Relaxed structures: R-3m Pt3Te4(0001) on I41/amd Sn(101)

6 cells of Pt3Te4(0001) on 4 of Sn(101), with [10-10] along [10-1]; the film is strained by −2.6% and −4.0% in the plane and +5.3% along its normal. The learned potential PET-MAD placed the film on the substrate, for up to three pairs of terminations. DFT then relaxed up to 6 Å on each side of the interface, with the rest of the substrate held and the rest of the film rigid, and the same atoms of each slab alone.

The interface (18 Pt, 40 Sn and 24 Te atoms), relaxed in r2SCAN+rVV10:
82
Lattice="4.997 4.3863 0 -7.7005 8.7727 0 0 0 38.4" pbc="T T F"
Sn 0.109 3.974 7.051
Sn -3.741 8.36 7.051
Sn 0.682 8.36 7.051
Sn -3.168 12.746 7.051
Sn -2.132 5.889 7.656
Sn 2.292 5.889 7.656
Sn -5.982 10.275 7.656
Sn -1.558 10.275 7.656
Sn -1.006 2.998 9.719
Sn 3.417 2.998 9.719
Sn -4.857 7.385 9.719
Sn -0.433 7.385 9.719
Sn -3.209 4.948 10.383
Sn 1.215 4.948 10.383
Sn -7.059 9.334 10.383
Sn -2.636 9.334 10.383
Sn 2.294 2.013 12.513
Sn -1.557 6.4 12.513
Sn 2.867 6.4 12.513
Sn -0.983 10.786 12.513
Sn 0.082 3.955 13.211
Sn 4.505 3.955 13.211
Sn -3.768 8.341 13.211
Sn 0.655 8.341 13.211
Sn -2.74 5.38 15.402
Sn 1.691 5.359 15.404
Sn -6.563 9.754 15.374
Sn -2.153 9.768 15.357
Sn -1.057 2.954 15.887
Sn -0.481 7.351 15.903
Sn -4.916 7.34 16.009
Sn -4.326 11.726 15.966
Sn 0.454 4.278 18.084
Sn 1.029 8.675 18.099
Sn -3.301 8.752 18.066
Sn -2.758 13.108 18.08
Sn -1.786 6.196 18.595
Sn 2.621 6.183 18.586
Sn 2.128 1.867 18.672
Sn -1.121 10.671 18.718
Te -4.715 7.895 21.322
Te -3.492 11.579 21.343
Te 0.508 2.108 21.434
Te -0.882 8.692 21.395
Te -2.068 5.077 21.488
Te 1.735 5.788 21.509
Pt -4.214 5.776 22.738
Pt -6.789 8.662 22.693
Pt -3.023 9.396 22.676
Pt -1.584 2.875 22.791
Pt 2.174 3.573 22.764
Pt -0.395 6.545 22.787
Pt -5.107 10.138 24.229
Pt -1.345 10.869 24.22
Pt 0.08 4.347 24.308
Pt 3.849 5.057 24.274
Pt -2.528 7.252 24.255
Pt 1.289 8.002 24.3
Te -4.664 7.947 25.52
Te -3.441 11.618 25.534
Te 0.521 2.144 25.578
Te -2.037 5.089 25.601
Te 1.757 5.814 25.609
Te -0.844 8.71 25.562
Te -1.584 2.891 28.371
Te 2.198 3.622 28.371
Te -4.151 5.816 28.371
Te -0.369 6.547 28.371
Te -6.718 8.74 28.371
Te -2.936 9.471 28.371
Pt 0.09 4.36 29.83
Pt 3.872 5.092 29.83
Pt -2.477 7.285 29.83
Pt 1.305 8.016 29.83
Pt -5.043 10.209 29.83
Pt -1.261 10.94 29.83
Te 0.55 2.173 31.318
Te -2.016 5.097 31.318
Te 1.766 5.828 31.318
Te -4.583 8.021 31.318
Te -0.801 8.752 31.318
Te -3.368 11.677 31.318

The strained slab of R-3m Pt3Te4(0001) alone (18 Pt and 24 Te atoms), relaxed in r2SCAN+rVV10:
42
Lattice="4.997 4.3863 0 -7.7005 8.7727 0 0 0 23.04" pbc="T T F"
Te 0.464 2.098 6.578
Te -2.103 5.023 6.578
Te 1.679 5.754 6.578
Te -4.67 7.947 6.578
Te -0.888 8.678 6.578
Te -3.455 11.602 6.578
Pt -1.644 2.838 7.889
Pt 2.139 3.569 7.889
Pt -4.21 5.762 7.889
Pt -0.428 6.493 7.889
Pt -6.777 8.686 7.889
Pt -2.995 9.417 7.889
Pt 0.042 4.317 9.415
Pt 3.824 5.049 9.415
Pt -2.525 7.242 9.415
Pt 1.257 7.973 9.415
Pt -5.092 10.166 9.415
Pt -1.31 10.897 9.415
Te 0.501 2.131 10.725
Te -2.067 5.055 10.725
Te 1.715 5.786 10.725
Te -4.633 7.979 10.725
Te -0.851 8.71 10.725
Te -3.418 11.635 10.725
Te -1.611 2.87 13.528
Te 2.171 3.601 13.528
Te -4.178 5.795 13.528
Te -0.395 6.526 13.528
Te -6.744 8.719 13.528
Te -2.962 9.45 13.528
Pt 0.064 4.34 14.987
Pt 3.846 5.071 14.987
Pt -2.503 7.264 14.987
Pt 1.279 7.995 14.987
Pt -5.07 10.188 14.987
Pt -1.288 10.919 14.987
Te 0.524 2.152 16.475
Te -2.043 5.076 16.475
Te 1.739 5.807 16.475
Te -4.61 8.001 16.475
Te -0.828 8.732 16.475
Te -3.394 11.656 16.475

The interface (18 Pt, 40 Sn and 24 Te atoms), relaxed in r2SCAN+rVV10:
82
Lattice="4.997 4.3863 0 -7.7005 8.7727 0 0 0 38.4" pbc="T T F"
Sn 0.109 3.974 7.104
Sn -3.741 8.36 7.104
Sn 0.682 8.36 7.104
Sn -3.168 12.746 7.104
Sn -2.132 5.889 7.709
Sn 2.292 5.889 7.709
Sn -5.982 10.275 7.709
Sn -1.558 10.275 7.709
Sn -1.006 2.998 9.771
Sn 3.417 2.998 9.771
Sn -4.857 7.385 9.771
Sn -0.433 7.385 9.771
Sn -3.209 4.948 10.436
Sn 1.215 4.948 10.436
Sn -7.059 9.334 10.436
Sn -2.636 9.334 10.436
Sn 2.294 2.013 12.565
Sn -1.557 6.4 12.565
Sn 2.867 6.4 12.565
Sn -0.983 10.786 12.565
Sn 0.082 3.955 13.264
Sn 4.505 3.955 13.264
Sn -3.768 8.341 13.264
Sn 0.655 8.341 13.264
Sn 1.139 1.019 15.4
Sn -2.716 5.37 15.394
Sn 1.688 5.375 15.396
Sn -2.119 9.779 15.406
Sn 3.403 2.991 15.98
Sn -0.491 7.334 16.038
Sn -4.853 7.39 15.967
Sn -1.082 2.938 16.053
Sn 0.546 4.397 18.073
Sn 4.964 4.393 18.109
Sn -3.299 8.741 18.134
Sn 1.166 8.747 18.076
Sn 2.158 1.926 18.638
Sn -1.102 10.667 18.593
Sn -1.674 6.28 18.766
Sn 2.72 6.285 18.794
Te -0.967 3.498 21.318
Te 0.231 7.183 21.329
Te 2.863 4.238 21.406
Te -3.525 6.495 21.44
Te -6.042 9.389 21.504
Te -2.278 10.146 21.517
Pt -3.053 4.269 22.827
Pt 0.724 5 22.816
Pt -0.488 1.363 22.881
Pt -1.82 7.925 22.908
Pt -5.606 7.204 22.995
Pt -4.398 10.866 22.979
Te 1.161 2.857 24.34
Te -1.36 5.719 24.295
Te 2.389 6.485 24.285
Te -3.912 8.662 24.42
Te -0.122 9.366 24.36
Te -2.741 12.363 24.409
Te -0.913 3.562 27.114
Te 2.869 4.292 27.114
Te -3.48 6.486 27.114
Te 0.302 7.217 27.114
Te -6.047 9.41 27.114
Te -2.265 10.141 27.114
Pt -0.45 1.378 28.437
Pt -3.017 4.302 28.437
Pt 0.765 5.033 28.437
Pt -5.584 7.227 28.437
Pt -1.802 7.958 28.437
Pt -4.369 10.882 28.437
Pt 1.222 2.847 29.957
Pt -1.345 5.771 29.957
Pt 2.437 6.502 29.957
Pt -3.912 8.695 29.957
Pt -0.13 9.426 29.957
Pt -2.696 12.351 29.957
Te -0.881 3.588 31.272
Te 2.901 4.319 31.272
Te -3.448 6.512 31.272
Te 0.334 7.243 31.272
Te -6.015 9.437 31.272
Te -2.233 10.168 31.272

The strained slab of R-3m Pt3Te4(0001) alone (18 Pt and 24 Te atoms), relaxed in r2SCAN+rVV10:
42
Lattice="4.997 4.3863 0 -7.7005 8.7727 0 0 0 23.04" pbc="T T F"
Te -0.915 3.557 6.611
Te 2.867 4.288 6.611
Te -3.482 6.481 6.61
Te 0.3 7.212 6.611
Te -6.049 9.405 6.611
Te -2.267 10.137 6.611
Pt -0.456 1.371 8.074
Pt -3.023 4.295 8.074
Pt 0.758 5.026 8.074
Pt -5.59 7.219 8.074
Pt -1.808 7.95 8.074
Pt -4.375 10.874 8.074
Te 1.217 2.84 9.515
Te -1.35 5.764 9.515
Te 2.432 6.495 9.515
Te -3.916 8.688 9.515
Te -0.134 9.419 9.515
Te -2.701 12.343 9.515
Te -0.885 3.589 12.318
Te 2.897 4.32 12.318
Te -3.452 6.513 12.318
Te 0.33 7.244 12.318
Te -6.019 9.438 12.318
Te -2.237 10.169 12.318
Pt -0.423 1.406 13.641
Pt -2.99 4.33 13.641
Pt 0.792 5.061 13.641
Pt -5.556 7.254 13.641
Pt -1.774 7.986 13.641
Pt -4.341 10.91 13.641
Pt 1.25 2.875 15.161
Pt -1.317 5.799 15.161
Pt 2.465 6.53 15.161
Pt -3.884 8.723 15.161
Pt -0.102 9.454 15.161
Pt -2.669 12.378 15.161
Te -0.854 3.616 16.476
Te 2.928 4.347 16.476
Te -3.421 6.54 16.476
Te 0.361 7.271 16.476
Te -5.987 9.464 16.476
Te -2.205 10.195 16.476
